Relaxed surfaces of TiCo2Si3Nb2Ni (P3m1)

Miller indices refer to the conventional cell with roughly a = 3.9 Å, c = 9.7 Å. A slab's termination, or an adsorbate's site, needn't be the most stable one. Unless it was free, the lattice is the bulk crystal's, which may come from another functional.

A (0001) slab (4 Co, 4 Nb, 2 Ni, 6 Si and 2 Ti atoms), relaxed in r2SCAN with the first 8 atoms held:
18
Lattice="3.9468 0 0 -1.9734 3.418 0 0 0 32.5538" pbc="T T F"
Nb 0 2.279 12.229
Si 1.973 1.139 13.876
Ni 0 2.279 14.67
Ti 0 0 15.496
Si 0 2.279 17.058
Co 0 0 17.861
Nb 1.973 1.139 18.662
Si 0 0 20.283
Si 0 2.279 7.632
Co 0 0 8.228
Nb 1.973 1.139 8.985
Si 0 0 10.625
Co 1.973 1.139 11.46
Co 1.973 1.139 21.123
Nb 0 2.279 21.897
Si 1.973 1.139 23.565
Ni 0 2.279 24.355
Ti 0 0 25.049

A (11-20) slab (12 Co, 12 Nb, 6 Ni, 18 Si and 6 Ti atoms), relaxed in r2SCAN:
54
Lattice="6.8361 0 0 0 9.6676 0 0 0 24.647" pbc="T T F"
Ti 6.814 0.04 7.417
Nb 4.496 3.169 7.394
Si 6.76 4.772 7.387
Nb 2.187 6.351 7.397
Si 2.205 1.544 7.457
Co -0.001 2.403 7.493
Co 4.533 5.619 7.499
Si 4.398 7.957 7.507
Ni 2.268 8.863 7.513
Si 5.721 1.622 9.347
Si 3.447 4.838 9.345
Nb 5.728 6.436 9.349
Si 1.155 8.089 9.345
Ni 5.725 8.897 9.346
Ti 3.449 0.062 9.378
Co 3.472 2.442 9.351
Nb 1.167 3.231 9.362
Co 1.194 5.678 9.355
Ti 0.025 0.051 11.328
Si 2.302 1.615 11.344
Co 0.021 2.414 11.336
Nb 4.585 3.224 11.338
Si 0.026 4.841 11.343
Co 4.582 5.658 11.339
Nb 2.31 6.455 11.338
Si 4.582 8.095 11.338
Ni 2.298 8.893 11.34
Ti 3.443 0.051 13.319
Si 5.72 1.615 13.303
Co 3.439 2.414 13.311
Nb 1.167 3.224 13.309
Si 3.444 4.841 13.304
Co 1.164 5.658 13.308
Nb 5.728 6.455 13.309
Si 1.164 8.095 13.309
Ni 5.716 8.893 13.307
Ti 0.031 0.062 15.269
Si 2.303 1.622 15.3
Co 0.054 2.442 15.296
Nb 4.585 3.231 15.285
Si 0.029 4.838 15.302
Co 4.612 5.678 15.292
Nb 2.31 6.436 15.298
Si 4.573 8.089 15.302
Ni 2.307 8.897 15.301
Co 1.115 5.619 17.148
Si 0.98 7.957 17.14
Ni 5.686 8.863 17.134
Ti 3.396 0.04 17.23
Si 5.623 1.544 17.19
Co 3.417 2.403 17.154
Nb 5.605 6.351 17.25
Nb 1.078 3.169 17.253
Si 3.342 4.772 17.26

A (0001) slab (4 Co, 4 Nb, 2 Ni, 6 Si and 2 Ti atoms), relaxed in r2SCAN with the first 8 atoms held:
18
Lattice="3.9468 0 0 -1.9734 3.418 0 0 0 32.4681" pbc="T T F"
Nb 1.973 1.139 12.177
Si 0 0 13.797
Co 1.973 1.139 14.621
Nb 0 2.279 15.41
Si 1.973 1.139 17.058
Ni 0 2.279 17.851
Ti 0 0 18.678
Si 0 2.279 20.239
Si 1.973 1.139 7.695
Ni 0 2.279 8.192
Ti 0 0 8.992
Si 0 2.279 10.579
Co 0 0 11.393
Co 0 0 21.054
Nb 1.973 1.139 21.836
Si 0 0 23.504
Co 1.973 1.139 24.283
Nb 0 2.279 25.047

A (10-11) slab (8 Co, 8 Nb, 4 Ni, 12 Si and 4 Ti atoms), relaxed in r2SCAN with the first 18 atoms held:
36
Lattice="3.9468 0 0 1.9734 10.254 0 0 0 26.0747" pbc="T T F"
Nb 1.973 1.118 10.613
Nb 3.947 4.547 10.616
Ti 1.973 8.008 10.631
Co 1.973 3.423 11.427
Ni 3.947 6.849 11.43
Co 1.973 10.237 11.42
Si 3.947 2.267 12.227
Si 1.973 5.72 12.24
Si 3.947 9.1 12.226
Nb 1.973 3.408 13.839
Nb 1.973 10.233 13.835
Ti 3.947 6.868 13.854
Co 3.947 9.098 14.642
Co 3.947 2.284 14.65
Ni 1.973 5.709 14.653
Si 1.973 1.127 15.45
Si 1.973 7.961 15.449
Si 3.947 4.581 15.462
Nb 3.947 2.27 7.421
Nb 1.973 5.668 7.439
Ti 3.947 9.148 7.512
Co 1.973 1.148 8.188
Co 3.947 4.553 8.193
Ni 1.973 7.97 8.202
Si 1.973 3.405 8.969
Si 3.947 6.843 8.983
Si 1.973 10.251 8.98
Nb 3.947 2.26 17.09
Ti 1.973 5.723 17.097
Nb 3.947 9.108 17.084
Co 1.973 7.957 17.848
Co 1.973 1.15 17.855
Ni 3.947 4.57 17.868
Si 1.973 3.43 18.412
Si 3.947 6.838 18.402
Si 1.973 10.238 18.445

A (10-12) slab (8 Co, 8 Nb, 4 Ni, 12 Si and 4 Ti atoms), relaxed in r2SCAN with the first 14 atoms held:
36
Lattice="3.9468 0 0 0 11.8404 0 0 0 25.9161" pbc="T T F"
Nb 0 1.298 11.078
Si 1.973 7.256 11.106
Co 1.973 11.826 11.546
Nb 1.973 4.596 12.015
Si 0 10.512 12.013
Co 0 3.294 12.49
Si 1.973 1.963 12.945
Ti 0 7.922 12.972
Ni 1.973 6.589 13.425
Si 0 5.283 13.897
Nb 1.973 11.164 13.869
Co 0 9.853 14.337
Nb 0 2.622 14.806
Si 1.973 8.539 14.803
Ti 0 0.017 7.536
Ni 1.973 10.562 7.979
Nb 1.973 3.308 8.341
Si 0 9.286 8.356
Co 0 1.991 8.768
Si 1.973 0.685 9.208
Nb 0 6.636 9.188
Co 1.973 5.29 9.677
Si 0 3.99 10.112
Ti 1.973 9.886 10.215
Ni 0 8.525 10.656
Co 1.973 1.309 15.268
Si 0 0.011 15.731
Ti 1.973 5.928 15.793
Ni 0 4.61 16.231
Si 1.973 3.355 16.611
Nb 0 9.245 16.705
Co 1.973 7.909 17.099
Si 0 6.696 17.335
Nb 1.973 0.809 17.532
Co 0 11.257 17.926
Si 1.973 10.065 18.287
